Relaxed structures from a DFT study of Sn on Si's site at the perfect screw dislocation in Si (Fd-3m)

They can include metastable forms and reference structures, such as a clean host or a free molecule. Learned potentials proposed many of the starting structures, and made any amorphous part.

The defect in the dipole's cell (Si575Sn), relaxed in r2SCAN:
576
Lattice="20.3435 -18.8596 1.9249 19.8426 18.8596 -1.9245 0 0 15.3992" pbc="T T T"
Si 28.89 9.816 -0.953
Si 13.286 8.964 -0.69
Si 26.654 9.08 -0.731
Si 13.28 6.609 -0.626
Si 15.506 9.771 -0.551
Si 24.413 13.01 -0.571
Si 17.764 5.876 -0.46
Si 24.437 5.929 -0.529
Si 19.974 9.039 -0.49
Si 22.195 9.845 -0.532
Si 15.506 12.129 -0.519
Si 22.19 12.203 -0.481
Si 19.982 6.683 -0.448
Si 17.725 12.932 -0.442
Si 17.791 3.522 -0.321
Si 17.707 15.288 -0.31
Si 19.917 16.104 -0.287
Si 13.569 -0.452 0.047
Si 15.734 0.363 -0.03
Si 39.061 0.384 0.015
Si 19.851 18.456 -0.04
Si 5.598 0.442 0.081
Si 28.785 0.527 0.306
Si 24.601 -3.514 0.367
Si 13.502 -2.811 0.358
Si 5.487 2.786 0.358
Si 34.524 3.469 0.395
Si 26.805 -2.701 0.484
Si 32.304 2.647 0.521
Si 11.318 -3.702 0.643
Si 7.719 3.51 0.606
Si 11.306 -6.02 0.719
Si 7.711 5.885 0.701
Si 29.14 -6.673 0.826
Si 30.014 6.672 0.85
Si 30.021 9.03 0.923
Si 9.055 -6.685 1.045
Si 9.926 6.655 1.047
Si 9.926 9.019 0.966
Si 31.426 -3.588 1.131
Si 31.371 -5.939 1.158
Si 27.743 3.7 1.243
Si 27.759 6.016 1.17
Si 12.162 9.762 1.191
Si 25.546 9.851 1.243
Si 12.204 2.679 1.348
Si 14.41 5.843 1.345
Si 25.545 12.215 1.304
Si 6.764 -2.664 1.38
Si 16.633 6.645 1.44
Si 23.323 6.708 1.408
Si 16.627 9.001 1.391
Si 23.318 9.065 1.376
Si 18.847 9.806 1.434
Si 14.384 12.911 1.395
Si 4.546 -3.486 1.503
Si 33.613 -2.808 1.511
Si 25.563 2.798 1.531
Si 14.425 3.486 1.491
Si 21.104 5.903 1.484
Si 18.84 12.161 1.478
Si 21.058 12.968 1.468
Si 10.285 -0.549 1.602
Si 18.915 2.735 1.638
Si 21.126 3.547 1.616
Si 21.032 15.322 1.608
Si 33.463 -0.463 1.824
Si 25.494 0.439 1.842
Si 23.331 -0.381 1.914
Si 2.198 0.416 1.909
Si 12.404 0.354 1.881
Si 18.986 0.385 1.902
Si 35.692 0.356 1.919
Si 16.78 -0.432 1.952
Si 6.677 -0.339 2.028
Si 19.158 -16.124 2.183
Si 21.368 -15.309 2.203
Si 21.27 -3.541 2.203
Si 16.828 -2.785 2.183
Si 23.479 -2.724 2.246
Si 21.345 -12.956 2.332
Si 19.085 -6.702 2.335
Si 21.303 -5.896 2.344
Si 14.617 -3.589 2.288
Si 35.657 2.703 2.27
Si 4.362 3.575 2.284
Si 16.881 -12.222 2.374
Si 23.562 -12.156 2.406
Si 16.873 -9.863 2.424
Si 23.556 -9.801 2.436
Si 19.095 -9.059 2.379
Si 14.63 -5.944 2.419
Si 14.657 -13.027 2.467
Si 25.768 -6.652 2.504
Si 27.874 -3.539 2.508
Si 10.154 -2.773 2.51
Si 12.413 -9.09 2.624
Si 25.772 -9 2.573
Si 12.416 -6.742 2.63
Si 31.152 3.484 2.568
Si 27.996 -5.887 2.683
Si 8.814 2.869 2.653
Si 31.152 5.849 2.7
Si 28.785 0.601 2.84
Si 8.711 0.563 2.93
Si 28.893 9.829 2.903
Si 7.935 -5.866 3.037
Si 11.059 5.851 3.04
Si 32.511 -6.745 3.108
Si 28.89 2.901 3.088
Si 26.662 9.075 3.148
Si 7.947 -3.497 3.155
Sn 30.235 -2.737 3.21
Si 11.061 3.484 3.181
Si 13.285 6.634 3.229
Si 26.661 6.718 3.161
Si 13.279 8.995 3.166
Si 24.439 5.933 3.331
Si 15.506 9.779 3.3
Si 22.193 9.838 3.315
Si 15.5 12.136 3.333
Si 24.41 13 3.267
Si 17.758 5.868 3.387
Si 19.977 6.676 3.398
Si 19.971 9.033 3.356
Si 22.188 12.195 3.365
Si 17.719 12.94 3.411
Si 34.714 -3.594 3.45
Si 3.397 -2.718 3.485
Si 15.564 2.697 3.472
Si 17.78 3.512 3.524
Si 24.454 3.579 3.457
Si 17.697 15.297 3.544
Si 36.927 -2.786 3.554
Si 22.245 2.767 3.563
Si 19.908 16.108 3.566
Si 26.759 -0.338 3.714
Si 3.243 -0.378 3.823
Si 36.873 -0.432 3.791
Si 15.605 0.355 3.827
Si 22.289 0.416 3.83
Si 39.081 0.384 3.839
Si 19.833 18.458 3.834
Si 13.379 -0.459 3.929
Si 20.099 -0.403 3.856
Si 5.407 0.437 3.9
Si 32.517 0.39 3.884
Si 22.496 -16.094 4.102
Si 18.032 -15.346 4.141
Si 17.947 -3.57 4.122
Si 20.157 -2.755 4.1
Si 24.609 -3.485 4.245
Si 13.488 -2.804 4.206
Si 5.474 2.795 4.21
Si 18.007 -12.989 4.278
Si 24.688 -12.931 4.334
Si 20.227 -12.182 4.267
Si 20.219 -9.824 4.307
Si 22.441 -9.019 4.347
Si 15.753 -6.727 4.331
Si 22.434 -6.66 4.295
Si 17.971 -5.925 4.254
Si 26.824 -2.669 4.346
Si 30.37 -0.373 4.254
Si 34.535 3.507 4.256
Si 13.54 -12.24 4.438
Si 15.757 -9.083 4.364
Si 24.655 -5.849 4.387
Si 32.32 2.708 4.401
Si 26.911 -12.149 4.504
Si 13.538 -9.888 4.502
Si 26.91 -9.795 4.515
Si 11.257 -3.526 4.457
Si 7.658 3.686 4.493
Si 11.265 -5.901 4.555
Si 7.671 6.004 4.566
Si 29.144 -6.676 4.683
Si 30.02 6.652 4.693
Si 29.14 -9.037 4.759
Si 9.931 9.027 4.817
Si 30.019 9.016 4.767
Si 9.05 -6.668 4.904
Si 9.923 6.668 4.892
Si 31.409 -6.045 5.037
Si 27.802 5.892 5.042
Si 27.807 3.519 5.143
Si 12.166 9.76 5.077
Si 25.531 9.874 5.091
Si 31.496 -3.743 5.218
Si 6.774 -2.696 5.199
Si 12.214 2.648 5.225
Si 14.411 5.83 5.192
Si 16.629 8.998 5.238
Si 23.313 9.067 5.226
Si 25.532 12.227 5.156
Si 4.553 -3.503 5.34
Si 14.434 3.467 5.344
Si 21.097 5.906 5.332
Si 16.633 6.639 5.289
Si 23.315 6.71 5.259
Si 18.851 9.804 5.282
Si 18.846 12.162 5.323
Si 14.388 12.91 5.258
Si 21.065 12.971 5.314
Si 33.644 -2.809 5.41
Si 25.578 2.788 5.384
Si 8.691 0.532 5.451
Si 18.907 2.736 5.483
Si 21.117 3.552 5.462
Si 21.043 15.328 5.452
Si 6.573 -0.372 5.732
Si 33.667 -0.446 5.713
Si 18.966 0.384 5.728
Si 25.685 0.443 5.661
Si 16.777 -0.436 5.755
Si 23.459 -0.373 5.76
Si 2.197 0.415 5.808
Si 35.833 0.364 5.78
Si 12.3 0.323 5.875
Si 19.166 -16.125 6.028
Si 21.378 -15.314 6.049
Si 16.821 -2.786 6.023
Si 14.611 -3.595 6.133
Si 21.275 -3.53 6.062
Si 23.486 -2.715 6.115
Si 35.68 2.706 6.113
Si 4.359 3.575 6.14
Si 21.355 -12.958 6.18
Si 16.89 -12.204 6.227
Si 19.101 -9.048 6.232
Si 19.091 -6.693 6.189
Si 21.31 -5.886 6.197
Si 14.67 -13.001 6.328
Si 23.574 -12.154 6.256
Si 16.88 -9.849 6.276
Si 23.566 -9.797 6.286
Si 25.785 -6.65 6.349
Si 14.629 -5.949 6.259
Si 12.407 -9.089 6.446
Si 25.793 -9.013 6.416
Si 12.407 -6.732 6.432
Si 28.013 -3.498 6.385
Si 8.822 2.755 6.359
Si 31.13 3.486 6.446
Si 28.011 -5.864 6.538
Si 10.163 -2.883 6.503
Si 31.137 5.854 6.56
Si 30.371 -0.556 6.721
Si 28.89 9.815 6.747
Si 10.267 -0.578 6.78
Si 7.918 -5.862 6.895
Si 11.043 5.845 6.883
Si 32.512 -6.751 7.017
Si 7.917 -3.497 7.033
Si 30.258 -2.873 6.958
Si 11.03 3.477 7.002
Si 26.651 6.73 6.965
Si 13.291 8.952 7.014
Si 26.655 9.077 6.971
Si 28.918 2.761 7.086
Si 13.283 6.6 7.076
Si 15.508 9.768 7.15
Si 24.414 13.01 7.128
Si 17.764 5.875 7.239
Si 24.438 5.928 7.172
Si 19.975 9.039 7.208
Si 22.196 9.845 7.167
Si 15.509 12.126 7.183
Si 22.191 12.203 7.218
Si 34.742 -3.594 7.327
Si 3.417 -2.719 7.326
Si 15.581 2.703 7.33
Si 24.449 3.573 7.302
Si 19.982 6.682 7.251
Si 17.728 12.932 7.259
Si 36.943 -2.782 7.427
Si 22.236 2.768 7.403
Si 17.791 3.521 7.378
Si 17.718 15.287 7.397
Si 19.925 16.105 7.415
Si 32.41 0.334 7.595
Si 22.284 0.415 7.633
Si 13.569 -0.453 7.746
Si 3.373 -0.376 7.681
Si 20.077 -0.403 7.682
Si 26.665 -0.369 7.707
Si 36.88 -0.432 7.692
Si 15.733 0.362 7.668
Si 39.067 0.388 7.715
Si 19.856 18.457 7.66
Si 5.598 0.442 7.78
Si 20.144 -2.753 7.948
Si 22.49 -16.091 7.963
Si 18.046 -15.336 7.988
Si 17.935 -3.565 7.971
Si 28.777 0.544 8.019
Si 18.017 -12.982 8.125
Si 20.234 -12.178 8.113
Si 22.436 -6.662 8.144
Si 17.963 -5.921 8.104
Si 24.641 -3.504 8.086
Si 13.501 -2.812 8.057
Si 5.487 2.786 8.057
Si 34.531 3.476 8.096
Si 24.691 -12.929 8.193
Si 20.224 -9.823 8.154
Si 15.752 -9.081 8.216
Si 22.445 -9.019 8.195
Si 15.744 -6.724 8.183
Si 24.659 -5.862 8.234
Si 26.865 -2.696 8.22
Si 32.312 2.658 8.226
Si 13.527 -12.227 8.292
Si 11.317 -3.702 8.342
Si 7.719 3.51 8.306
Si 26.906 -12.127 8.401
Si 13.524 -9.864 8.351
Si 26.91 -9.776 8.391
Si 11.306 -6.021 8.418
Si 7.712 5.884 8.4
Si 29.147 -6.668 8.53
Si 29.146 -9.033 8.612
Si 30.015 6.671 8.551
Si 30.021 9.03 8.624
Si 9.055 -6.686 8.745
Si 9.927 6.652 8.746
Si 9.927 9.016 8.665
Si 31.362 -5.898 8.881
Si 27.762 6.008 8.876
Si 12.165 9.756 8.887
Si 25.546 9.851 8.944
Si 31.355 -3.518 8.988
Si 12.204 2.676 9.047
Si 27.751 3.689 8.953
Si 14.414 5.835 9.045
Si 25.545 12.215 9.004
Si 6.766 -2.664 9.078
Si 16.634 6.642 9.139
Si 23.323 6.709 9.107
Si 16.63 8.998 9.09
Si 23.319 9.066 9.075
Si 18.85 9.804 9.133
Si 14.384 12.91 9.094
Si 4.548 -3.487 9.2
Si 33.592 -2.801 9.237
Si 25.566 2.795 9.231
Si 14.427 3.48 9.191
Si 21.104 5.904 9.183
Si 18.844 12.159 9.177
Si 21.061 12.967 9.167
Si 10.285 -0.55 9.301
Si 18.914 2.736 9.337
Si 21.125 3.548 9.316
Si 21.041 15.321 9.308
Si 33.487 -0.458 9.531
Si 25.497 0.435 9.54
Si 23.332 -0.381 9.615
Si 2.201 0.418 9.609
Si 12.404 0.353 9.581
Si 18.985 0.386 9.601
Si 35.708 0.361 9.621
Si 16.779 -0.432 9.652
Si 6.677 -0.339 9.727
Si 19.162 -16.12 9.884
Si 21.372 -15.304 9.903
Si 21.274 -3.54 9.902
Si 16.823 -2.785 9.882
Si 23.485 -2.724 9.946
Si 21.35 -12.949 10.032
Si 19.086 -6.701 10.035
Si 21.304 -5.894 10.043
Si 14.613 -3.589 9.988
Si 35.66 2.705 9.971
Si 4.363 3.575 9.984
Si 16.884 -12.218 10.074
Si 23.568 -12.147 10.106
Si 16.876 -9.861 10.123
Si 23.567 -9.789 10.136
Si 19.097 -9.057 10.079
Si 14.629 -5.944 10.119
Si 14.661 -13.022 10.167
Si 25.79 -6.626 10.206
Si 10.154 -2.773 10.21
Si 12.413 -9.09 10.324
Si 25.786 -8.982 10.272
Si 12.415 -6.742 10.33
Si 28.04 -3.493 10.267
Si 31.153 3.484 10.268
Si 28.027 -5.861 10.392
Si 8.814 2.868 10.352
Si 31.152 5.849 10.401
Si 28.795 0.569 10.525
Si 8.711 0.562 10.63
Si 28.892 9.829 10.603
Si 7.935 -5.867 10.737
Si 11.06 5.848 10.739
Si 32.512 -6.752 10.802
Si 28.904 2.874 10.796
Si 26.662 9.075 10.848
Si 7.947 -3.498 10.855
Si 30.247 -2.765 10.918
Si 11.062 3.482 10.88
Si 13.287 6.626 10.925
Si 26.661 6.718 10.862
Si 13.284 8.986 10.858
Si 24.438 5.933 11.03
Si 15.508 9.777 10.997
Si 22.193 9.838 11.015
Si 15.503 12.133 11.03
Si 24.41 13.001 10.967
Si 17.758 5.867 11.088
Si 19.977 6.676 11.098
Si 19.972 9.032 11.057
Si 22.19 12.195 11.066
Si 17.722 12.938 11.108
Si 34.721 -3.593 11.152
Si 3.404 -2.717 11.184
Si 15.564 2.696 11.174
Si 17.78 3.511 11.225
Si 24.454 3.578 11.155
Si 17.71 15.295 11.238
Si 36.933 -2.786 11.256
Si 22.243 2.768 11.262
Si 19.918 16.108 11.263
Si 26.761 -0.339 11.415
Si 3.244 -0.377 11.523
Si 36.881 -0.433 11.493
Si 15.604 0.354 11.528
Si 22.287 0.417 11.528
Si 39.086 0.384 11.54
Si 19.835 18.457 11.535
Si 13.379 -0.46 11.629
Si 20.097 -0.402 11.555
Si 5.409 0.437 11.599
Si 32.499 0.356 11.571
Si 22.497 -16.093 11.802
Si 18.034 -15.344 11.843
Si 17.943 -3.571 11.819
Si 20.151 -2.755 11.793
Si 30.377 -0.546 11.842
Si 24.63 -3.488 11.931
Si 13.487 -2.804 11.907
Si 5.474 2.795 11.909
Si 18.008 -12.988 11.978
Si 24.689 -12.931 12.033
Si 20.228 -12.18 11.967
Si 20.22 -9.823 12.006
Si 22.442 -9.018 12.046
Si 15.752 -6.728 12.03
Si 22.435 -6.659 11.993
Si 17.969 -5.926 11.953
Si 26.85 -2.668 12.044
Si 34.52 3.486 11.957
Si 13.539 -12.242 12.138
Si 15.756 -9.084 12.064
Si 24.657 -5.851 12.085
Si 32.297 2.68 12.101
Si 26.911 -12.15 12.203
Si 13.538 -9.889 12.202
Si 26.911 -9.795 12.213
Si 11.256 -3.526 12.158
Si 7.659 3.685 12.192
Si 11.265 -5.901 12.255
Si 7.67 6.003 12.265
Si 29.148 -6.687 12.382
Si 30.018 6.653 12.393
Si 29.141 -9.045 12.459
Si 9.93 9.023 12.515
Si 30.019 9.016 12.467
Si 9.05 -6.667 12.604
Si 9.923 6.665 12.591
Si 31.402 -6.027 12.71
Si 27.802 5.888 12.74
Si 31.418 -3.707 12.759
Si 27.809 3.513 12.841
Si 12.166 9.758 12.757
Si 25.53 9.876 12.79
Si 6.775 -2.695 12.9
Si 12.214 2.649 12.926
Si 14.41 5.831 12.892
Si 16.628 8.998 12.938
Si 23.313 9.067 12.926
Si 25.531 12.229 12.856
Si 4.555 -3.502 13.04
Si 14.434 3.468 13.045
Si 21.096 5.907 13.032
Si 16.632 6.639 12.989
Si 23.314 6.711 12.958
Si 18.85 9.804 12.982
Si 18.846 12.162 13.023
Si 14.388 12.909 12.951
Si 21.065 12.971 13.015
Si 33.603 -2.815 13.08
Si 25.577 2.789 13.082
Si 8.692 0.533 13.151
Si 18.906 2.736 13.183
Si 21.117 3.552 13.162
Si 21.044 15.328 13.153
Si 33.663 -0.457 13.402
Si 6.573 -0.371 13.433
Si 18.965 0.384 13.427
Si 25.683 0.445 13.36
Si 16.776 -0.436 13.455
Si 23.457 -0.373 13.456
Si 2.198 0.415 13.508
Si 35.829 0.358 13.475
Si 12.3 0.324 13.575
Si 19.167 -16.125 13.729
Si 21.378 -15.315 13.749
Si 21.27 -3.533 13.749
Si 16.821 -2.786 13.722
Si 14.611 -3.595 13.832
Si 23.48 -2.718 13.792
Si 35.675 2.699 13.812
Si 4.359 3.573 13.839
Si 21.354 -12.959 13.88
Si 16.882 -12.214 13.927
Si 19.097 -9.053 13.931
Si 19.088 -6.697 13.887
Si 21.306 -5.889 13.893
Si 14.661 -13.016 14.028
Si 23.573 -12.156 13.955
Si 16.876 -9.857 13.975
Si 23.564 -9.8 13.985
Si 25.781 -6.656 14.048
Si 14.629 -5.95 13.959
Si 12.406 -9.09 14.146
Si 25.791 -9.018 14.115
Si 12.406 -6.733 14.132
Si 27.999 -3.507 14.084
Si 8.823 2.756 14.059
Si 31.121 3.48 14.144
Si 28.006 -5.873 14.232
Si 10.164 -2.882 14.204
Si 31.134 5.85 14.259
Si 30.359 -0.579 14.364
Si 10.267 -0.577 14.48
Si 7.918 -5.861 14.595
Si 30.257 -2.892 14.579
Si 11.043 5.847 14.583
Si 32.514 -6.754 14.686
Si 7.917 -3.496 14.734
Si 11.03 3.479 14.703
Si 26.649 6.734 14.66
Si 28.913 2.753 14.787
Si 34.74 -3.595 14.993
Si 3.418 -2.72 15.027
Si 15.581 2.705 15.031
Si 24.447 3.574 15
Si 36.942 -2.784 15.107
Si 22.236 2.767 15.102
Si 32.392 0.32 15.273
Si 22.283 0.414 15.331
Si 3.373 -0.376 15.382
Si 20.077 -0.404 15.381
Si 26.659 -0.365 15.406
Si 36.872 -0.436 15.39
Si 20.147 -2.754 15.643
Si 22.49 -16.092 15.663
Si 18.041 -15.341 15.687
Si 17.937 -3.566 15.669
Si 18.012 -12.987 15.825
Si 20.23 -12.183 15.812
Si 22.428 -6.669 15.841
Si 17.962 -5.923 15.803
Si 24.689 -12.931 15.892
Si 20.219 -9.828 15.853
Si 15.75 -9.083 15.915
Si 22.439 -9.025 15.894
Si 15.744 -6.726 15.882
Si 24.648 -5.871 15.93
Si 13.524 -12.232 15.991
Si 26.905 -12.131 16.101
Si 13.522 -9.867 16.05
Si 26.906 -9.781 16.091
Si 29.143 -9.037 16.31
